Relaxed structures from a DFT study of Cr on Mo's site beside an adatom of H in free-standing monolayer 2H-MoS2

They can include metastable forms and reference structures, such as a clean host or a free molecule. Learned potentials proposed many of the starting structures, and made any amorphous part.

A slab (CrHMo35S72, charge -1, net moment 2 μB), relaxed in HSE06:
109
Lattice="18.902 0 0 -9.451 16.3696 0 0 0 19" pbc="T T F"
S -7.77 15.404 7.329
S -0.017 1.819 7.399
S 3.154 1.822 7.387
S 6.312 1.818 7.397
S 9.453 1.82 7.419
S 12.589 1.817 7.446
S -1.593 4.539 7.427
S 14.165 4.549 7.442
S 1.566 4.556 7.4
S 4.724 4.555 7.403
S 7.876 4.555 7.415
S 11.022 4.552 7.43
S -3.154 7.272 7.427
S -0.004 7.272 7.419
S 3.149 7.281 7.415
S 6.301 7.287 7.421
S 9.447 7.287 7.429
S 12.595 7.281 7.432
S -4.722 9.995 7.424
S -1.57 9.995 7.419
S 1.58 10.003 7.422
S 4.73 10.015 7.433
S 7.875 10.022 7.444
S 11.018 10.014 7.436
S -6.287 12.71 7.418
S -3.131 12.713 7.407
S 0.012 12.723 7.418
S 3.161 12.737 7.442
S -4.665 15.433 7.376
S -1.553 15.449 7.405
S 1.578 15.455 7.428
S 15.712 1.807 7.473
S 6.314 12.763 7.474
S 9.418 12.757 7.464
S 4.725 15.47 7.468
S 7.931 15.541 7.635
Cr 0.282 0.031 8.815
Mo 1.573 2.737 8.933
Mo 4.729 2.726 8.936
Mo -4.698 13.631 8.949
Mo -6.232 16.344 8.911
Mo -3.128 16.361 8.943
Mo 7.871 2.729 8.956
Mo 11.01 2.733 8.979
Mo 14.147 2.74 9.002
Mo 17.269 2.735 8.983
Mo -3.153 5.463 8.981
Mo -0.003 5.451 8.963
Mo 3.144 5.455 8.953
Mo 6.295 5.46 8.959
Mo 9.443 5.463 8.971
Mo 12.59 5.467 8.981
Mo -4.724 8.185 8.977
Mo -1.575 8.181 8.97
Mo 1.574 8.182 8.965
Mo 4.722 8.186 8.969
Mo 7.872 8.191 8.979
Mo 11.022 8.193 8.979
Mo -6.291 10.907 8.974
Mo -3.142 10.905 8.966
Mo 0.003 10.906 8.968
Mo 3.147 10.91 8.979
Mo 6.295 10.915 8.995
Mo 9.452 10.923 8.995
Mo -7.851 13.631 8.963
Mo -1.566 13.632 8.959
Mo 1.569 13.636 8.978
Mo 4.713 13.645 9.012
Mo -0.003 16.365 8.965
Mo 3.121 16.363 8.997
Mo 15.659 0.034 9.075
Mo 7.862 13.636 9.058
S -0.006 1.748 10.447
S -7.831 15.481 10.443
S 3.15 1.802 10.463
S 6.293 1.814 10.491
S 9.431 1.818 10.514
S 12.566 1.825 10.54
S -1.573 4.548 10.525
S 1.572 4.527 10.5
S 4.718 4.536 10.494
S 7.863 4.546 10.508
S 11.011 4.555 10.523
S 14.163 4.571 10.534
S -3.147 7.279 10.525
S 0.002 7.267 10.512
S 3.145 7.264 10.509
S 6.292 7.27 10.515
S 9.445 7.278 10.523
S 12.597 7.285 10.526
S -4.715 10.004 10.522
S -1.571 9.998 10.516
S 1.57 9.994 10.519
S 4.714 9.992 10.527
S 7.876 10.001 10.536
S 11.035 10.008 10.53
S -6.274 12.734 10.509
S -3.139 12.727 10.508
S -0.006 12.723 10.517
S 3.129 12.72 10.537
S 9.486 12.743 10.546
S -4.695 15.453 10.492
S -1.575 15.453 10.506
S 1.543 15.452 10.53
S 15.72 1.875 10.567
S 6.275 12.707 10.563
S 4.644 15.454 10.583
S 7.772 15.451 10.721
H 6.958 14.933 11.671

A slab (CrHMo35S72, charge -2, net moment 3 μB), relaxed in HSE06:
109
Lattice="18.902 0 0 -9.451 16.3696 0 0 0 19" pbc="T T F"
S -0.005 1.923 7.33
S -7.787 15.403 7.329
S 3.161 1.825 7.376
S 6.315 1.814 7.396
S 9.459 1.815 7.42
S 12.6 1.806 7.447
S 11.029 4.544 7.429
S 14.174 4.542 7.436
S -1.592 4.573 7.409
S 1.579 4.604 7.375
S 4.728 4.562 7.396
S 7.88 4.55 7.414
S -3.154 7.283 7.42
S -0.005 7.296 7.408
S 3.15 7.298 7.407
S 6.301 7.285 7.42
S 9.449 7.28 7.43
S 12.6 7.275 7.429
S -4.721 9.997 7.42
S -1.573 10.005 7.416
S 1.575 10.013 7.419
S 4.719 10.012 7.432
S 7.864 10.01 7.447
S 11.02 10.004 7.437
S -6.286 12.704 7.409
S -3.135 12.718 7.408
S 0.008 12.727 7.419
S 3.155 12.735 7.447
S -4.675 15.435 7.375
S -1.555 15.448 7.407
S 1.579 15.451 7.432
S 15.734 1.79 7.467
S 6.296 12.737 7.469
S 9.417 12.732 7.467
S 4.728 15.454 7.469
S 7.963 15.51 7.673
Cr 0.303 0.174 8.772
Mo 4.73 2.731 8.927
Mo 1.593 2.792 8.903
Mo 0.002 5.478 8.948
Mo 3.148 5.478 8.943
Mo -4.706 13.632 8.948
Mo -6.237 16.354 8.903
Mo -3.133 16.357 8.943
Mo 7.876 2.726 8.955
Mo 11.02 2.726 8.978
Mo 14.166 2.732 8.995
Mo 17.292 2.77 8.956
Mo -3.149 5.475 8.971
Mo 6.298 5.458 8.955
Mo 9.449 5.456 8.969
Mo 12.599 5.459 8.977
Mo -4.722 8.187 8.973
Mo -1.576 8.193 8.965
Mo 1.572 8.194 8.961
Mo 4.718 8.186 8.968
Mo 7.871 8.181 8.978
Mo 11.027 8.182 8.977
Mo -6.284 10.905 8.972
Mo -3.144 10.908 8.965
Mo -0.002 10.912 8.968
Mo 3.139 10.907 8.982
Mo 6.274 10.901 9
Mo 9.448 10.903 8.995
Mo -1.569 13.634 8.961
Mo 1.564 13.634 8.982
Mo 4.708 13.632 9.018
Mo 11.045 13.591 8.956
Mo -0.002 16.363 8.968
Mo 3.127 16.353 8.999
Mo 15.664 0.008 9.07
Mo 7.837 13.562 9.07
S 0.016 1.815 10.427
S 3.142 1.814 10.444
S -7.87 15.476 10.427
S 6.29 1.815 10.485
S 9.437 1.816 10.513
S 12.583 1.82 10.535
S 15.754 1.865 10.545
S 4.716 4.54 10.485
S 7.866 4.542 10.505
S 11.02 4.548 10.52
S -1.565 4.567 10.509
S 1.578 4.559 10.488
S 14.177 4.563 10.526
S -3.145 7.285 10.52
S 0 7.281 10.506
S 3.142 7.274 10.506
S 6.291 7.265 10.513
S 9.449 7.27 10.52
S 12.604 7.277 10.522
S -4.715 10.003 10.52
S -1.575 10.004 10.516
S 1.563 9.997 10.52
S 4.701 9.982 10.532
S 7.868 9.988 10.535
S 11.039 9.996 10.526
S -6.278 12.731 10.509
S -3.145 12.73 10.506
S -0.012 12.724 10.52
S 3.121 12.715 10.541
S 9.492 12.712 10.545
S -4.714 15.457 10.488
S -1.581 15.454 10.506
S 1.545 15.45 10.532
S 6.25 12.676 10.587
S 4.652 15.445 10.586
S 7.805 15.419 10.684
H 7.003 14.957 11.671

A slab (CrHMo35S72, charge +1), relaxed in rev-vdW-DF2:
109
Lattice="19.0201 0 0 -9.5101 16.4719 0 0 0 19" pbc="T T F"
S 3.174 1.832 7.334
S 6.34 1.832 7.329
S 9.509 1.832 7.327
S 12.679 1.833 7.334
S 15.845 1.836 7.33
S -1.577 4.559 7.335
S 1.585 4.565 7.332
S 4.757 4.575 7.329
S 7.925 4.576 7.328
S 11.094 4.577 7.327
S 14.264 4.577 7.329
S -3.169 7.316 7.329
S 0.002 7.315 7.33
S 3.171 7.316 7.33
S 6.342 7.319 7.328
S 9.51 7.32 7.328
S 12.68 7.322 7.327
S -4.759 10.07 7.33
S -1.586 10.066 7.329
S 1.588 10.066 7.329
S 4.759 10.064 7.332
S 7.927 10.064 7.336
S 11.096 10.065 7.331
S -6.351 12.826 7.336
S -3.175 12.816 7.33
S 0.001 12.814 7.329
S 3.177 12.815 7.335
S 6.347 12.809 7.334
S 9.513 12.804 7.332
S -4.764 15.562 7.332
S -1.589 15.56 7.329
S 1.585 15.561 7.331
S 4.757 15.563 7.333
S 0.014 1.764 7.387
S -7.975 15.602 7.388
S 7.994 15.596 7.441
Cr 0.055 0.032 8.926
Mo 3.172 0.008 8.91
Mo 6.337 0.004 8.899
Mo 9.508 0.004 8.897
Mo 12.677 0.002 8.904
Mo 15.811 0.035 8.914
Mo 1.593 2.743 8.909
Mo 4.76 2.748 8.902
Mo 7.926 2.747 8.897
Mo 11.092 2.748 8.898
Mo 17.439 2.728 8.906
Mo 14.262 2.754 8.904
Mo 0.004 5.484 8.9
Mo 3.172 5.486 8.899
Mo 6.341 5.49 8.897
Mo 9.51 5.491 8.896
Mo 12.679 5.492 8.897
Mo 15.852 5.484 8.899
Mo -4.755 8.236 8.896
Mo -1.584 8.233 8.896
Mo 1.587 8.233 8.897
Mo 4.757 8.232 8.898
Mo 7.926 8.232 8.9
Mo 11.096 8.234 8.898
Mo -6.345 10.986 8.9
Mo -3.172 10.984 8.896
Mo 0.001 10.982 8.896
Mo 3.174 10.98 8.899
Mo 6.34 10.978 8.906
Mo 9.516 10.975 8.906
Mo -4.759 13.734 8.901
Mo -1.586 13.729 8.897
Mo 1.586 13.73 8.898
Mo 4.765 13.732 8.905
Mo 7.936 13.675 8.915
Mo 11.083 13.738 8.908
S 8.001 15.601 10.303
S 0.019 1.789 10.441
S -7.952 15.594 10.442
S 3.183 1.838 10.479
S 6.345 1.832 10.469
S 9.508 1.833 10.467
S 12.671 1.837 10.47
S 15.838 1.853 10.484
S -1.579 4.568 10.469
S 1.587 4.576 10.473
S 4.759 4.578 10.469
S 7.926 4.576 10.466
S 11.093 4.578 10.466
S 14.261 4.585 10.469
S -3.169 7.319 10.464
S 0.001 7.319 10.465
S 3.171 7.318 10.466
S 6.341 7.317 10.468
S 9.512 7.318 10.467
S 12.681 7.321 10.466
S -4.756 10.068 10.465
S -1.585 10.066 10.463
S 1.585 10.065 10.464
S 4.752 10.058 10.469
S 7.926 10.055 10.472
S 11.102 10.058 10.471
S -6.344 12.821 10.47
S -3.171 12.813 10.465
S -0.001 12.812 10.464
S 3.17 12.812 10.466
S 6.334 12.798 10.481
S 9.524 12.79 10.487
S -4.753 15.559 10.474
S -1.587 15.559 10.465
S 1.577 15.559 10.468
S 4.74 15.559 10.48
H 8.037 15.624 11.673

A slab (CrHMo35S72, net moment 1 μB), relaxed in rev-vdW-DF2:
109
Lattice="19.0201 0 0 -9.5101 16.4719 0 0 0 19" pbc="T T F"
S 3.179 1.835 7.338
S 1.583 4.584 7.346
S -4.749 15.551 7.346
S 0.004 1.805 7.361
S 6.35 1.831 7.352
S 9.52 1.831 7.37
S 12.69 1.828 7.393
S 15.846 1.798 7.417
S -1.588 4.556 7.378
S 4.761 4.583 7.352
S 7.932 4.58 7.366
S 11.101 4.575 7.379
S 14.268 4.565 7.389
S -3.172 7.314 7.377
S -0.002 7.32 7.366
S 3.173 7.327 7.362
S 6.346 7.329 7.37
S 9.513 7.326 7.379
S 12.68 7.321 7.382
S -4.762 10.068 7.377
S -1.586 10.065 7.37
S 1.589 10.071 7.371
S 4.763 10.076 7.381
S 7.929 10.076 7.393
S 11.088 10.074 7.389
S -6.359 12.819 7.378
S -3.172 12.81 7.366
S 0.006 12.813 7.371
S 3.183 12.819 7.389
S 6.362 12.834 7.422
S 9.481 12.824 7.417
S -7.945 15.573 7.361
S -1.578 15.556 7.362
S 1.597 15.558 7.381
S 4.786 15.564 7.422
S 7.991 15.595 7.531
Cr 0.098 0.057 8.837
Mo 3.177 0.003 8.905
Mo 6.339 0.001 8.921
Mo 9.51 0.001 8.937
Mo 1.591 2.75 8.905
Mo 4.76 2.748 8.913
Mo 7.927 2.746 8.929
Mo 11.096 2.746 8.949
Mo -3.165 5.485 8.949
Mo 0.005 5.486 8.929
Mo 3.17 5.489 8.921
Mo 6.341 5.492 8.93
Mo 9.512 5.492 8.942
Mo -4.754 8.237 8.946
Mo -1.584 8.234 8.938
Mo 1.585 8.235 8.932
Mo 4.755 8.235 8.938
Mo 7.926 8.236 8.949
Mo -6.342 10.989 8.949
Mo -3.171 10.983 8.938
Mo 0 10.981 8.937
Mo 3.17 10.981 8.947
Mo -4.757 13.733 8.93
Mo -1.586 13.727 8.932
Mo 1.585 13.727 8.947
Mo 12.677 0.002 8.964
Mo 15.843 0.004 9.032
Mo 14.266 2.744 8.97
Mo 17.437 2.727 8.953
Mo 12.682 5.491 8.951
Mo 11.096 8.238 8.951
Mo 6.34 10.978 8.964
Mo 9.51 10.983 8.97
Mo 4.753 13.726 8.977
Mo 7.925 13.718 9.032
Mo 11.08 13.737 8.953
S 0.025 1.75 10.429
S -7.982 15.618 10.429
S 3.172 1.832 10.473
S 6.335 1.831 10.489
S 9.502 1.83 10.506
S 12.67 1.836 10.53
S -1.567 4.568 10.509
S 1.589 4.563 10.489
S 4.753 4.571 10.489
S 7.921 4.573 10.501
S 11.092 4.578 10.515
S 14.268 4.585 10.524
S -3.164 7.321 10.512
S 0.004 7.315 10.5
S 3.168 7.312 10.498
S 6.336 7.313 10.506
S 9.51 7.317 10.515
S 12.684 7.323 10.517
S -4.752 10.072 10.512
S -1.585 10.066 10.505
S 1.58 10.06 10.506
S 4.746 10.053 10.516
S 7.924 10.054 10.53
S 11.105 10.064 10.524
S -6.337 12.83 10.51
S -3.173 12.818 10.5
S -0.008 12.81 10.506
S 3.155 12.803 10.526
S -4.764 15.567 10.489
S -1.594 15.559 10.497
S 1.569 15.556 10.516
S 15.857 1.859 10.554
S 6.319 12.779 10.551
S 9.538 12.804 10.554
S 4.717 15.554 10.551
S 7.846 15.511 10.733
H 6.96 15 11.662

A slab (CrHMo35S72, charge -1, net moment 2 μB), relaxed in rev-vdW-DF2:
109
Lattice="19.0201 0 0 -9.5101 16.4719 0 0 0 19" pbc="T T F"
S -7.859 15.532 7.325
S -0.009 1.804 7.39
S 3.175 1.832 7.36
S 6.35 1.829 7.371
S 9.515 1.831 7.391
S 12.675 1.828 7.416
S 15.822 1.814 7.44
S -1.594 4.561 7.399
S 1.576 4.577 7.374
S 4.755 4.584 7.376
S 7.927 4.584 7.388
S 11.095 4.581 7.402
S 14.26 4.575 7.413
S -3.171 7.317 7.399
S -0.002 7.317 7.392
S 3.17 7.326 7.387
S 6.343 7.334 7.393
S 9.509 7.334 7.401
S 12.678 7.328 7.403
S -4.754 10.064 7.396
S -1.58 10.06 7.391
S 1.592 10.068 7.393
S 4.763 10.081 7.404
S 7.927 10.086 7.415
S 11.088 10.081 7.408
S -6.337 12.804 7.391
S -3.156 12.799 7.381
S 0.012 12.806 7.391
S 3.184 12.82 7.414
S 6.361 12.849 7.446
S 9.479 12.84 7.435
S -4.711 15.537 7.352
S -1.567 15.548 7.378
S 1.592 15.554 7.4
S 4.764 15.567 7.437
S 8.001 15.644 7.602
Cr 0.251 0.022 8.832
Mo 1.582 2.743 8.929
Mo 4.759 2.744 8.931
Mo 7.923 2.747 8.949
Mo 3.165 5.487 8.946
Mo -4.735 13.724 8.943
Mo -6.289 16.452 8.91
Mo -3.154 16.465 8.937
Mo 11.085 2.749 8.97
Mo 17.391 2.744 8.977
Mo 14.245 2.754 8.993
Mo -3.166 5.493 8.972
Mo -0.001 5.484 8.956
Mo 6.336 5.495 8.951
Mo 9.506 5.498 8.963
Mo 12.675 5.5 8.972
Mo -4.752 8.239 8.968
Mo -1.583 8.234 8.961
Mo 1.585 8.235 8.957
Mo 4.754 8.239 8.961
Mo 7.923 8.244 8.97
Mo 11.093 8.246 8.97
Mo -6.333 10.983 8.967
Mo -3.163 10.978 8.958
Mo 0.004 10.977 8.96
Mo 3.169 10.981 8.97
Mo 6.339 10.988 8.985
Mo 9.512 10.995 8.987
Mo -7.913 13.734 8.958
Mo -1.577 13.721 8.951
Mo 1.582 13.724 8.97
Mo 4.748 13.734 9.003
Mo 7.922 13.735 9.049
Mo -0.002 16.469 8.958
Mo 3.151 16.466 8.988
Mo 15.775 0.029 9.061
S -0.001 1.745 10.455
S 3.172 1.816 10.483
S 6.334 1.826 10.505
S 9.495 1.83 10.525
S -1.576 4.572 10.538
S 1.583 4.552 10.513
S 4.749 4.566 10.508
S 7.916 4.575 10.52
S 11.086 4.583 10.534
S 14.257 4.596 10.545
S -3.164 7.324 10.535
S 0.004 7.314 10.524
S 3.166 7.311 10.521
S 6.334 7.318 10.527
S 9.507 7.325 10.534
S 12.68 7.331 10.536
S -4.746 10.071 10.533
S -1.581 10.064 10.527
S 1.582 10.059 10.53
S 4.748 10.058 10.538
S 7.927 10.066 10.548
S 11.105 10.074 10.542
S -6.322 12.825 10.522
S -3.162 12.811 10.52
S -0.005 12.806 10.529
S 3.154 12.802 10.548
S -7.913 15.6 10.457
S -4.735 15.554 10.507
S -1.587 15.552 10.518
S 1.559 15.551 10.541
S 12.653 1.836 10.551
S 15.826 1.877 10.58
S 6.324 12.793 10.572
S 9.544 12.825 10.563
S 4.688 15.553 10.591
S 7.841 15.554 10.734
H 6.993 15.011 11.675

A slab (CrHMo35S72, charge -2, net moment 3 μB), relaxed in rev-vdW-DF2:
109
Lattice="19.0201 0 0 -9.5101 16.4719 0 0 0 19" pbc="T T F"
S 0.002 1.889 7.332
S -7.874 15.529 7.332
S 3.177 1.834 7.352
S 6.351 1.826 7.37
S 9.52 1.827 7.39
S 12.686 1.821 7.415
S 15.841 1.801 7.435
S -1.594 4.583 7.387
S 1.585 4.616 7.353
S 4.757 4.587 7.37
S 7.931 4.579 7.385
S 11.102 4.574 7.4
S 14.268 4.568 7.408
S -3.171 7.323 7.394
S -0.003 7.336 7.382
S 3.171 7.34 7.379
S 6.343 7.331 7.39
S 9.512 7.328 7.4
S 12.682 7.322 7.401
S -4.753 10.065 7.394
S -1.582 10.068 7.388
S 1.588 10.075 7.39
S 4.755 10.078 7.4
S 7.92 10.075 7.415
S 11.09 10.072 7.408
S -6.339 12.8 7.387
S -3.159 12.801 7.382
S 0.009 12.809 7.39
S 3.181 12.818 7.415
S 6.348 12.828 7.437
S 9.48 12.818 7.435
S -4.72 15.537 7.353
S -1.569 15.548 7.379
S 1.595 15.551 7.4
S 4.773 15.556 7.437
S 8.034 15.62 7.635
Cr 0.266 0.155 8.803
Mo 4.758 2.747 8.923
Mo 7.926 2.742 8.945
Mo 1.594 2.79 8.905
Mo 0.003 5.505 8.943
Mo 3.167 5.506 8.936
Mo 6.338 5.493 8.945
Mo -4.742 13.722 8.943
Mo -6.297 16.458 8.905
Mo -3.158 16.462 8.936
Mo 11.094 2.743 8.967
Mo 14.261 2.746 8.986
Mo 17.413 2.764 8.957
Mo -3.162 5.5 8.965
Mo 9.512 5.491 8.959
Mo 12.682 5.493 8.968
Mo -4.75 8.239 8.964
Mo -1.584 8.242 8.956
Mo 1.584 8.244 8.951
Mo 4.751 8.239 8.957
Mo 7.923 8.236 8.967
Mo 11.098 8.236 8.968
Mo -6.328 10.983 8.965
Mo -3.164 10.979 8.956
Mo 0.001 10.982 8.958
Mo 3.164 10.979 8.969
Mo 6.323 10.978 8.985
Mo 9.508 10.977 8.986
Mo -1.578 13.722 8.951
Mo 1.58 13.722 8.969
Mo 4.749 13.723 9.004
Mo 11.099 13.697 8.957
Mo 0 16.466 8.957
Mo 3.159 16.459 8.985
Mo 15.789 0.01 9.054
Mo 7.904 13.668 9.054
S 0.022 1.802 10.446
S -7.939 15.59 10.446
S 3.164 1.827 10.467
S 6.331 1.827 10.498
S 9.5 1.828 10.521
S 12.667 1.831 10.545
S -1.569 4.584 10.523
S 1.588 4.579 10.502
S 4.747 4.569 10.498
S 7.918 4.571 10.514
S 11.093 4.577 10.529
S 14.268 4.588 10.537
S -3.162 7.327 10.53
S 0.003 7.325 10.517
S 3.164 7.318 10.516
S 6.333 7.313 10.521
S 9.51 7.318 10.529
S 12.685 7.323 10.532
S -4.746 10.07 10.53
S -1.583 10.068 10.525
S 1.578 10.062 10.528
S 4.738 10.051 10.539
S 7.919 10.054 10.545
S 11.108 10.062 10.537
S -6.325 12.821 10.523
S -3.165 12.812 10.517
S -0.008 12.807 10.528
S 3.15 12.8 10.547
S 1.563 15.55 10.539
S -4.751 15.557 10.502
S -1.59 15.553 10.516
S 15.855 1.867 10.562
S 6.305 12.769 10.587
S 9.545 12.797 10.562
S 4.7 15.548 10.587
S 7.869 15.524 10.71
H 7.012 15.029 11.668
